Relaxed structures from a DFT study of V on Ir's site at the 1/2⟨110⟩ edge dislocation in Ir (Fm-3m)

They can include metastable forms and reference structures, such as a clean host or a free molecule. Learned potentials proposed many of the starting structures, and made any amorphous part.

The defect in the dipole's cell (Ir743V), relaxed in PBEsol with the first 506 atoms held:
744
Lattice="42.242 0 0 0.0701 26.5451 2.3458 0 0 9.383" pbc="T T T"
Ir 19.674 1.133 0.743
Ir 2.668 1.22 0.73
Ir 16.853 1.278 0.72
Ir 5.489 1.352 0.706
Ir 8.315 1.439 0.677
Ir 11.181 1.449 0.669
Ir 14.026 1.4 0.69
Ir 28.224 7.383 0.734
Ir 30.926 7.353 0.733
Ir 33.63 7.372 0.733
Ir 36.332 7.435 0.734
Ir 25.526 7.457 0.736
Ir 39.026 7.532 0.736
Ir 22.84 7.565 0.741
Ir 41.702 7.654 0.747
Ir 22.484 0.992 0.763
Ir 39.303 0.955 0.769
Ir 42.103 1.085 0.75
Ir 20.177 7.7 0.76
Ir 2.107 7.796 0.775
Ir 17.555 7.863 0.803
Ir 4.707 7.96 0.83
Ir 7.276 8.044 0.896
Ir 9.841 8.022 0.949
Ir 12.414 8.031 0.931
Ir 14.977 8.009 0.867
Ir 6.8 3.602 1.431
Ir 9.733 3.622 1.377
Ir 12.665 3.618 1.392
Ir 26.747 3.003 1.547
Ir 23.969 3.109 1.533
Ir 37.836 3.08 1.538
Ir 21.181 3.238 1.515
Ir 40.616 3.198 1.523
Ir 1.162 3.329 1.503
Ir 18.383 3.382 1.49
Ir 3.962 3.468 1.474
Ir 15.565 3.534 1.456
Ir 24.257 9.728 1.515
Ir 37.622 9.698 1.511
Ir 40.283 9.813 1.522
Ir 0.686 9.95 1.541
Ir 21.604 9.854 1.529
Ir 29.52 2.937 1.554
Ir 32.292 2.931 1.555
Ir 35.063 2.984 1.55
Ir 18.97 10.005 1.554
Ir 3.313 10.1 1.57
Ir 5.931 10.223 1.606
Ir 13.737 10.248 1.623
Ir 16.351 10.158 1.589
Ir 8.541 10.271 1.633
Ir 11.137 10.272 1.638
Ir 0.492 16.664 1.564
Ir 19.172 16.71 1.567
Ir 3.149 16.787 1.577
Ir 16.514 16.827 1.579
Ir 5.818 16.881 1.584
Ir 8.494 16.936 1.588
Ir 11.169 16.945 1.59
Ir 13.844 16.908 1.586
Ir 8.284 5.759 2.011
Ir 11.192 5.761 1.983
Ir 14.15 5.728 2.069
Ir 17.116 5.632 2.23
Ir 5.264 5.703 2.182
Ir 30.916 5.138 2.314
Ir 25.435 5.249 2.306
Ir 28.178 5.171 2.312
Ir 33.652 5.159 2.313
Ir 36.393 5.227 2.308
Ir 39.138 5.327 2.3
Ir 22.684 5.359 2.296
Ir 41.892 5.447 2.288
Ir 19.923 5.49 2.277
Ir 2.424 5.579 2.26
Ir 41.544 12.115 2.315
Ir 20.355 12.164 2.323
Ir 1.937 12.261 2.339
Ir 21.048 25.434 2.341
Ir 40.864 25.39 2.347
Ir 1.424 25.523 2.329
Ir 4.221 25.648 2.309
Ir 18.241 25.573 2.321
Ir 7.017 25.749 2.291
Ir 15.44 25.696 2.301
Ir 9.823 25.798 2.282
Ir 12.638 25.779 2.285
Ir 17.726 12.317 2.352
Ir 4.569 12.395 2.368
Ir 15.094 12.433 2.383
Ir 7.204 12.476 2.398
Ir 9.835 12.503 2.415
Ir 12.462 12.49 2.409
Ir 1.739 18.95 2.353
Ir 17.926 18.993 2.353
Ir 4.428 19.056 2.357
Ir 7.128 19.131 2.358
Ir 15.235 19.091 2.356
Ir 9.832 19.166 2.358
Ir 12.534 19.152 2.358
Ir 6.901 1.404 3.036
Ir 12.611 1.437 3.022
Ir 9.741 1.451 3.015
Ir 23.885 0.924 3.119
Ir 37.904 0.892 3.124
Ir 40.702 1.019 3.105
Ir 21.08 1.062 3.099
Ir 1.263 1.153 3.086
Ir 18.266 1.205 3.077
Ir 4.078 1.289 3.065
Ir 15.44 1.345 3.052
Ir 26.874 7.415 3.08
Ir 29.575 7.362 3.079
Ir 32.278 7.357 3.079
Ir 34.981 7.399 3.079
Ir 24.181 7.507 3.083
Ir 37.68 7.48 3.08
Ir 21.505 7.63 3.094
Ir 40.367 7.59 3.086
Ir 0.788 7.722 3.104
Ir 18.86 7.777 3.123
Ir 3.413 7.877 3.145
Ir 0.554 14.429 3.126
Ir 19.109 14.479 3.132
Ir 3.196 14.561 3.144
Ir 16.465 14.604 3.149
Ir 0.226 21.094 3.146
Ir 19.435 21.139 3.143
Ir 2.979 21.211 3.135
Ir 5.723 21.307 3.128
Ir 13.938 21.339 3.125
Ir 16.682 21.254 3.132
Ir 8.463 21.368 3.123
Ir 11.2 21.38 3.123
Ir 16.264 7.949 3.179
Ir 5.994 8.019 3.209
Ir 13.695 8.034 3.247
Ir 5.849 14.661 3.157
Ir 8.505 14.715 3.168
Ir 11.159 14.723 3.171
Ir 13.813 14.687 3.163
Ir 8.557 8.041 3.273
Ir 11.129 8.018 3.297
Ir 8.262 3.624 3.741
Ir 11.193 3.619 3.722
Ir 19.783 3.308 3.849
Ir 2.56 3.398 3.836
Ir 5.374 3.54 3.803
Ir 16.979 3.456 3.82
Ir 14.134 3.597 3.773
Ir 30.906 2.926 3.9
Ir 28.134 2.964 3.897
Ir 33.677 2.951 3.899
Ir 36.449 3.028 3.89
Ir 25.36 3.052 3.886
Ir 39.225 3.137 3.877
Ir 22.576 3.172 3.871
Ir 42.009 3.262 3.859
Ir 22.928 9.787 3.867
Ir 38.954 9.752 3.861
Ir 20.285 9.927 3.886
Ir 41.608 9.879 3.876
Ir 2.001 10.024 3.9
Ir 17.659 10.085 3.916
Ir 4.623 10.17 3.934
Ir 1.818 16.728 3.917
Ir 4.482 16.838 3.927
Ir 17.845 16.773 3.92
Ir 7.156 16.914 3.933
Ir 9.832 16.946 3.935
Ir 12.507 16.933 3.934
Ir 15.18 16.873 3.929
Ir 40.962 23.214 3.93
Ir 1.507 23.342 3.911
Ir 20.944 23.258 3.926
Ir 18.154 23.39 3.906
Ir 4.286 23.459 3.897
Ir 7.058 23.548 3.886
Ir 15.374 23.501 3.892
Ir 9.83 23.593 3.882
Ir 12.601 23.575 3.884
Ir 15.043 10.213 3.953
Ir 7.238 10.257 3.968
Ir 9.84 10.274 3.984
Ir 12.435 10.265 3.979
Ir 9.744 5.763 4.33
Ir 6.777 5.737 4.43
Ir 12.648 5.752 4.35
Ir 15.676 5.691 4.517
Ir 24.061 5.301 4.647
Ir 37.765 5.274 4.65
Ir 21.305 5.423 4.634
Ir 40.514 5.385 4.641
Ir 1.031 5.513 4.623
Ir 3.833 5.646 4.58
Ir 18.526 5.561 4.604
Ir 5.619 25.703 4.646
Ir 14.04 25.745 4.637
Ir 8.418 25.781 4.63
Ir 11.232 25.798 4.628
Ir 29.547 5.148 4.66
Ir 32.284 5.142 4.66
Ir 26.807 5.205 4.655
Ir 35.022 5.188 4.657
Ir 40.225 12.045 4.651
Ir 21.671 12.089 4.657
Ir 0.62 12.187 4.672
Ir 19.04 12.241 4.683
Ir 3.253 12.332 4.699
Ir 5.886 12.443 4.729
Ir 16.41 12.382 4.713
Ir 13.778 12.468 4.744
Ir 0.401 18.888 4.692
Ir 19.265 18.933 4.693
Ir 3.081 19.006 4.701
Ir 16.582 19.046 4.701
Ir 5.777 19.098 4.703
Ir 13.885 19.127 4.703
Ir 8.48 19.154 4.704
Ir 11.183 19.165 4.704
Ir 39.46 25.323 4.703
Ir 22.454 25.363 4.698
Ir 19.644 25.504 4.677
Ir 42.266 25.457 4.684
Ir 2.823 25.587 4.665
Ir 16.84 25.638 4.656
Ir 8.52 12.495 4.755
Ir 11.148 12.501 4.761
Ir 19.675 1.132 5.434
Ir 42.103 1.085 5.442
Ir 2.668 1.22 5.422
Ir 16.853 1.279 5.411
Ir 5.489 1.353 5.398
Ir 8.315 1.439 5.369
Ir 11.181 1.449 5.36
Ir 14.027 1.4 5.381
Ir 28.224 7.383 5.425
Ir 30.926 7.353 5.424
Ir 33.63 7.372 5.425
Ir 36.332 7.435 5.425
Ir 25.526 7.457 5.427
Ir 39.026 7.532 5.428
Ir 22.84 7.565 5.433
Ir 41.702 7.653 5.439
Ir 22.484 0.992 5.455
Ir 39.303 0.955 5.46
Ir 20.177 7.7 5.451
Ir 2.107 7.796 5.467
Ir 17.555 7.863 5.494
Ir 4.706 7.96 5.521
Ir 20.427 14.406 5.467
Ir 41.478 14.357 5.46
Ir 1.874 14.498 5.481
Ir 17.789 14.546 5.487
Ir 4.521 14.617 5.497
Ir 7.177 14.694 5.509
Ir 9.832 14.725 5.517
Ir 12.485 14.711 5.514
Ir 15.139 14.652 5.502
Ir 1.604 21.155 5.486
Ir 18.057 21.2 5.483
Ir 4.352 21.263 5.477
Ir 7.094 21.343 5.471
Ir 15.309 21.3 5.474
Ir 9.832 21.38 5.468
Ir 12.568 21.366 5.469
Ir 7.276 8.044 5.588
Ir 9.841 8.022 5.641
Ir 12.414 8.031 5.622
Ir 14.977 8.009 5.559
Ir 15.564 3.534 6.148
Ir 6.8 3.602 6.122
Ir 9.733 3.622 6.068
Ir 12.665 3.618 6.084
Ir 29.52 2.937 6.245
Ir 32.292 2.931 6.246
Ir 26.747 3.003 6.238
Ir 35.063 2.984 6.241
Ir 23.969 3.109 6.225
Ir 37.836 3.08 6.229
Ir 21.181 3.238 6.207
Ir 40.616 3.198 6.214
Ir 1.162 3.329 6.194
Ir 18.384 3.381 6.181
Ir 3.962 3.468 6.166
Ir 24.257 9.728 6.206
Ir 37.622 9.698 6.203
Ir 40.283 9.813 6.213
Ir 0.686 9.95 6.232
Ir 21.604 9.854 6.221
Ir 18.97 10.005 6.245
Ir 2.897 23.403 6.249
Ir 16.763 23.449 6.244
Ir 5.673 23.508 6.236
Ir 13.988 23.544 6.232
Ir 8.444 23.577 6.229
Ir 11.215 23.592 6.228
Ir 3.313 10.1 6.262
Ir 5.931 10.223 6.298
Ir 13.737 10.248 6.314
Ir 16.351 10.158 6.28
Ir 8.541 10.271 6.324
Ir 11.137 10.272 6.33
Ir 0.492 16.664 6.256
Ir 19.172 16.71 6.259
Ir 3.149 16.787 6.269
Ir 16.514 16.827 6.271
Ir 5.818 16.881 6.276
Ir 8.494 16.936 6.28
Ir 11.169 16.945 6.281
Ir 13.844 16.908 6.277
Ir 0.115 23.28 6.266
Ir 19.548 23.326 6.261
Ir 8.284 5.759 6.702
Ir 11.192 5.761 6.675
Ir 14.15 5.728 6.76
Ir 17.116 5.632 6.922
Ir 5.264 5.703 6.873
Ir 30.916 5.138 7.006
Ir 25.435 5.249 6.998
Ir 28.178 5.17 7.004
Ir 33.652 5.159 7.005
Ir 36.393 5.227 7
Ir 39.138 5.327 6.992
Ir 22.684 5.359 6.987
Ir 41.892 5.447 6.98
Ir 19.923 5.49 6.968
Ir 2.424 5.579 6.952
Ir 41.544 12.115 7.006
Ir 20.355 12.164 7.015
Ir 1.936 12.261 7.031
Ir 17.726 12.317 7.043
Ir 1.739 18.95 7.044
Ir 17.926 18.993 7.044
Ir 4.428 19.056 7.048
Ir 7.128 19.131 7.049
Ir 15.235 19.091 7.048
Ir 9.832 19.166 7.05
Ir 12.534 19.152 7.049
Ir 21.048 25.434 7.033
Ir 40.864 25.39 7.039
Ir 1.424 25.523 7.02
Ir 4.221 25.648 7.001
Ir 18.241 25.573 7.013
Ir 7.017 25.749 6.983
Ir 15.441 25.696 6.992
Ir 9.823 25.798 6.973
Ir 12.638 25.779 6.977
Ir 4.569 12.395 7.059
Ir 15.094 12.433 7.075
Ir 7.204 12.476 7.089
Ir 9.835 12.503 7.106
Ir 12.462 12.49 7.101
Ir 15.44 1.345 7.743
Ir 6.901 1.405 7.728
Ir 12.611 1.437 7.714
Ir 9.741 1.451 7.706
Ir 23.885 0.924 7.811
Ir 37.904 0.892 7.816
Ir 40.702 1.019 7.797
Ir 21.08 1.062 7.791
Ir 1.264 1.153 7.778
Ir 18.266 1.205 7.769
Ir 4.078 1.289 7.756
Ir 26.874 7.415 7.772
Ir 29.575 7.362 7.77
Ir 32.278 7.357 7.77
Ir 34.981 7.399 7.771
Ir 24.181 7.507 7.775
Ir 37.68 7.48 7.772
Ir 21.505 7.63 7.786
Ir 40.367 7.59 7.777
Ir 0.788 7.722 7.796
Ir 18.86 7.777 7.815
Ir 3.413 7.877 7.837
Ir 0.554 14.429 7.817
Ir 19.109 14.479 7.824
Ir 3.196 14.561 7.835
Ir 16.465 14.604 7.841
Ir 5.849 14.661 7.849
Ir 0.226 21.094 7.838
Ir 19.435 21.139 7.835
Ir 2.979 21.211 7.827
Ir 5.723 21.307 7.819
Ir 13.938 21.339 7.817
Ir 16.682 21.254 7.824
Ir 8.463 21.368 7.815
Ir 11.2 21.38 7.814
Ir 16.264 7.949 7.87
Ir 5.994 8.019 7.9
Ir 13.695 8.034 7.938
Ir 8.505 14.715 7.86
Ir 11.159 14.723 7.863
Ir 13.813 14.687 7.855
Ir 8.558 8.041 7.964
Ir 11.129 8.018 7.988
Ir 8.262 3.625 8.433
Ir 11.194 3.619 8.413
Ir 19.783 3.308 8.541
Ir 2.56 3.398 8.527
Ir 5.374 3.54 8.494
Ir 16.979 3.456 8.511
Ir 14.134 3.597 8.465
Ir 30.906 2.926 8.592
Ir 28.134 2.964 8.589
Ir 33.677 2.951 8.591
Ir 36.449 3.028 8.582
Ir 25.359 3.052 8.578
Ir 39.225 3.137 8.568
Ir 22.576 3.172 8.562
Ir 42.009 3.262 8.551
Ir 22.928 9.787 8.558
Ir 38.954 9.752 8.553
Ir 20.285 9.927 8.577
Ir 41.608 9.879 8.567
Ir 2.001 10.024 8.591
Ir 17.659 10.085 8.608
Ir 4.623 10.17 8.625
Ir 15.043 10.213 8.644
Ir 1.818 16.728 8.609
Ir 4.482 16.838 8.619
Ir 17.845 16.773 8.612
Ir 7.156 16.914 8.624
Ir 9.832 16.946 8.627
Ir 12.507 16.933 8.625
Ir 15.18 16.873 8.62
Ir 40.962 23.214 8.622
Ir 1.507 23.342 8.603
Ir 20.944 23.258 8.617
Ir 18.154 23.39 8.598
Ir 4.286 23.459 8.588
Ir 7.058 23.548 8.577
Ir 15.374 23.501 8.583
Ir 9.83 23.593 8.574
Ir 12.601 23.575 8.575
Ir 7.238 10.257 8.659
Ir 9.84 10.274 8.675
Ir 12.435 10.265 8.671
Ir 9.744 5.764 9.022
Ir 12.648 5.752 9.041
Ir 6.776 5.737 9.122
Ir 15.676 5.691 9.209
Ir 26.807 5.205 9.347
Ir 35.022 5.188 9.348
Ir 24.061 5.301 9.339
Ir 37.765 5.274 9.342
Ir 21.305 5.423 9.326
Ir 40.515 5.385 9.332
Ir 1.031 5.513 9.315
Ir 3.833 5.646 9.271
Ir 18.526 5.561 9.295
Ir 40.225 12.045 9.342
Ir 21.671 12.089 9.349
Ir 16.84 25.638 9.348
Ir 5.619 25.703 9.337
Ir 14.04 25.745 9.329
Ir 8.418 25.781 9.322
Ir 11.232 25.798 9.319
Ir 29.547 5.148 9.351
Ir 32.284 5.142 9.352
Ir 0.62 12.187 9.363
Ir 19.04 12.241 9.374
Ir 3.253 12.332 9.39
Ir 5.886 12.443 9.421
Ir 16.41 12.382 9.404
Ir 8.52 12.495 9.446
Ir 13.777 12.468 9.436
Ir 0.401 18.888 9.384
Ir 19.265 18.933 9.385
Ir 3.081 19.006 9.393
Ir 16.582 19.046 9.392
Ir 5.777 19.098 9.395
Ir 13.885 19.127 9.395
Ir 8.48 19.154 9.395
Ir 11.183 19.165 9.395
Ir 39.46 25.323 9.395
Ir 22.454 25.363 9.389
Ir 19.644 25.504 9.369
Ir 42.266 25.457 9.375
Ir 2.823 25.587 9.356
Ir 11.148 12.501 9.452
Ir 20.427 14.406 10.159
Ir 41.478 14.357 10.152
Ir 1.874 14.498 10.172
Ir 17.789 14.546 10.179
Ir 4.521 14.617 10.188
Ir 7.177 14.694 10.201
Ir 9.832 14.725 10.209
Ir 12.485 14.711 10.206
Ir 15.139 14.652 10.194
Ir 1.604 21.155 10.178
Ir 18.057 21.2 10.175
Ir 4.352 21.263 10.168
Ir 7.094 21.343 10.162
Ir 15.309 21.3 10.166
Ir 9.832 21.38 10.16
Ir 12.568 21.366 10.161
Ir 2.897 23.403 10.941
Ir 16.763 23.449 10.936
Ir 5.673 23.508 10.928
Ir 13.988 23.544 10.924
Ir 8.444 23.577 10.92
Ir 11.215 23.592 10.92
Ir 0.115 23.28 10.957
Ir 19.548 23.326 10.952
Ir 30.897 0.72 0.811
Ir 33.707 0.747 0.806
Ir 28.088 0.761 0.803
Ir 36.505 0.832 0.788
Ir 25.287 0.859 0.783
Ir 26.925 9.635 1.506
Ir 29.599 9.583 1.501
Ir 32.273 9.577 1.501
Ir 34.949 9.617 1.505
Ir 27.058 16.297 1.474
Ir 29.671 16.272 1.455
Ir 32.238 16.267 1.454
Ir 34.85 16.277 1.469
Ir 24.439 16.409 1.512
Ir 37.469 16.373 1.507
Ir 40.094 16.522 1.541
Ir 21.815 16.567 1.546
V 30.958 18.571 2.117
Ir 28.432 18.48 2.171
Ir 33.486 18.472 2.165
Ir 36.089 18.523 2.239
Ir 25.828 18.551 2.247
Ir 28.29 11.825 2.272
Ir 30.942 11.803 2.264
Ir 33.595 11.813 2.27
Ir 25.636 11.899 2.285
Ir 36.252 11.874 2.281
Ir 22.99 12.018 2.301
Ir 38.903 11.98 2.296
Ir 23.243 18.714 2.305
Ir 38.672 18.671 2.299
Ir 41.307 18.822 2.337
Ir 20.603 18.867 2.338
Ir 29.525 25.076 2.42
Ir 32.395 25.072 2.422
Ir 35.229 25.131 2.397
Ir 26.691 25.154 2.392
Ir 23.865 25.289 2.364
Ir 38.051 25.253 2.368
Ir 29.638 14.036 3.025
Ir 32.259 14.03 3.024
Ir 27.007 14.078 3.045
Ir 34.891 14.059 3.04
Ir 26.687 0.803 3.14
Ir 35.107 0.783 3.143
Ir 37.527 14.147 3.073
Ir 24.373 14.181 3.078
Ir 21.743 14.33 3.108
Ir 40.161 14.284 3.101
Ir 29.491 0.732 3.155
Ir 32.304 0.725 3.156
Ir 36.873 20.835 3.235
Ir 25.023 20.867 3.224
Ir 22.203 21.005 3.166
Ir 39.699 20.963 3.17
Ir 28.01 20.774 3.394
Ir 33.878 20.76 3.406
Ir 30.952 20.717 3.467
Ir 28.261 9.601 3.849
Ir 30.935 9.574 3.845
Ir 33.611 9.589 3.848
Ir 25.748 16.345 3.836
Ir 28.363 16.273 3.803
Ir 30.955 16.292 3.774
Ir 33.545 16.261 3.8
Ir 36.16 16.317 3.831
Ir 25.589 9.676 3.855
Ir 36.286 9.653 3.853
Ir 38.781 16.445 3.871
Ir 23.128 16.487 3.876
Ir 20.496 16.641 3.903
Ir 41.412 16.594 3.9
Ir 29.483 22.896 4.047
Ir 35.333 22.934 3.997
Ir 26.574 22.959 3.99
Ir 23.745 23.112 3.953
Ir 38.164 23.075 3.958
Ir 32.42 22.893 4.05
Ir 29.677 18.509 4.465
Ir 32.24 18.508 4.459
Ir 29.616 11.804 4.611
Ir 32.269 11.798 4.61
Ir 34.924 11.837 4.619
Ir 26.963 11.856 4.622
Ir 37.579 11.922 4.634
Ir 24.312 11.954 4.638
Ir 27.112 18.496 4.561
Ir 34.806 18.479 4.553
Ir 24.535 18.626 4.623
Ir 37.382 18.587 4.617
Ir 39.99 18.75 4.668
Ir 21.922 18.794 4.672
Ir 25.278 25.216 4.722
Ir 36.64 25.186 4.727
Ir 28.103 25.103 4.754
Ir 30.958 25.065 4.769
Ir 33.818 25.089 4.758
Ir 28.323 14.047 5.377
Ir 30.948 14.008 5.374
Ir 33.574 14.034 5.374
Ir 25.688 14.12 5.407
Ir 36.21 14.093 5.402
Ir 38.844 14.211 5.433
Ir 23.057 14.252 5.439
Ir 30.897 0.721 5.503
Ir 33.708 0.748 5.497
Ir 28.087 0.761 5.495
Ir 36.506 0.834 5.48
Ir 25.287 0.86 5.476
Ir 23.606 20.934 5.533
Ir 38.294 20.896 5.539
Ir 41.089 21.03 5.501
Ir 20.815 21.075 5.497
Ir 26.5 20.813 5.653
Ir 35.381 20.791 5.673
Ir 32.4 20.749 5.794
Ir 29.5 20.755 5.791
Ir 29.659 16.261 6.141
Ir 32.25 16.255 6.139
Ir 26.924 9.633 6.197
Ir 29.598 9.581 6.192
Ir 32.273 9.575 6.192
Ir 34.949 9.616 6.195
Ir 27.054 16.295 6.166
Ir 34.854 16.276 6.161
Ir 24.437 16.408 6.204
Ir 37.471 16.372 6.199
Ir 40.095 16.521 6.233
Ir 21.813 16.566 6.237
Ir 25.153 23.034 6.316
Ir 36.755 23.001 6.321
Ir 39.564 23.145 6.288
Ir 22.344 23.186 6.283
Ir 28.023 22.91 6.371
Ir 30.953 22.897 6.401
Ir 33.878 22.898 6.379
Ir 30.959 18.502 6.823
Ir 25.821 18.546 6.937
Ir 28.382 18.491 6.871
Ir 33.537 18.483 6.864
Ir 36.097 18.517 6.929
Ir 28.289 11.823 6.961
Ir 30.942 11.795 6.955
Ir 33.597 11.811 6.959
Ir 25.635 11.898 6.975
Ir 36.253 11.873 6.972
Ir 22.99 12.018 6.992
Ir 38.903 11.98 6.987
Ir 23.234 18.714 6.997
Ir 38.681 18.671 6.991
Ir 41.313 18.822 7.028
Ir 20.597 18.867 7.03
Ir 29.526 25.077 7.11
Ir 32.393 25.071 7.112
Ir 35.228 25.129 7.089
Ir 26.693 25.152 7.084
Ir 23.866 25.289 7.055
Ir 38.051 25.253 7.06
Ir 29.634 14.027 7.717
Ir 32.263 14.021 7.715
Ir 27.004 14.074 7.736
Ir 34.894 14.055 7.732
Ir 29.49 0.734 7.846
Ir 32.305 0.727 7.848
Ir 26.687 0.805 7.831
Ir 35.107 0.784 7.835
Ir 37.528 14.145 7.764
Ir 24.372 14.18 7.77
Ir 21.742 14.33 7.8
Ir 40.161 14.284 7.793
Ir 36.874 20.834 7.928
Ir 25.021 20.865 7.916
Ir 22.202 21.006 7.858
Ir 39.7 20.964 7.862
Ir 28.042 20.783 8.104
Ir 33.848 20.768 8.113
Ir 30.951 20.746 8.151
Ir 28.261 9.602 8.541
Ir 30.936 9.576 8.535
Ir 33.611 9.59 8.539
Ir 25.591 9.679 8.548
Ir 36.285 9.655 8.545
Ir 30.954 16.247 8.484
Ir 25.747 16.343 8.532
Ir 28.357 16.264 8.501
Ir 33.551 16.252 8.498
Ir 36.161 16.315 8.527
Ir 38.781 16.445 8.562
Ir 23.127 16.487 8.568
Ir 20.496 16.641 8.595
Ir 41.412 16.594 8.591
Ir 23.745 23.112 8.645
Ir 38.164 23.075 8.65
Ir 29.51 22.902 8.749
Ir 35.331 22.933 8.69
Ir 26.576 22.958 8.683
Ir 32.394 22.898 8.751
Ir 27.116 18.502 9.246
Ir 29.683 18.475 9.208
Ir 32.235 18.474 9.202
Ir 34.804 18.485 9.238
Ir 29.617 11.803 9.303
Ir 32.268 11.797 9.302
Ir 34.923 11.84 9.313
Ir 26.963 11.859 9.315
Ir 37.579 11.922 9.325
Ir 24.311 11.953 9.329
Ir 24.537 18.625 9.314
Ir 37.381 18.586 9.307
Ir 39.99 18.75 9.358
Ir 21.922 18.795 9.362
Ir 28.107 25.103 9.444
Ir 33.815 25.089 9.447
Ir 25.28 25.216 9.413
Ir 36.639 25.186 9.418
Ir 30.959 25.073 9.464
Ir 28.316 14.033 10.068
Ir 30.949 14.029 10.06
Ir 33.581 14.02 10.065
Ir 25.687 14.12 10.1
Ir 36.212 14.093 10.095
Ir 38.845 14.212 10.124
Ir 23.057 14.253 10.131
Ir 23.606 20.934 10.225
Ir 38.294 20.896 10.231
Ir 41.088 21.03 10.192
Ir 20.815 21.075 10.189
Ir 26.502 20.817 10.34
Ir 35.376 20.796 10.361
Ir 29.516 20.736 10.489
Ir 32.387 20.729 10.492
Ir 25.154 23.036 11.007
Ir 36.754 23.002 11.012
Ir 39.564 23.145 10.98
Ir 22.344 23.187 10.975
Ir 28.028 22.91 11.066
Ir 30.954 22.896 11.107
Ir 33.872 22.899 11.075
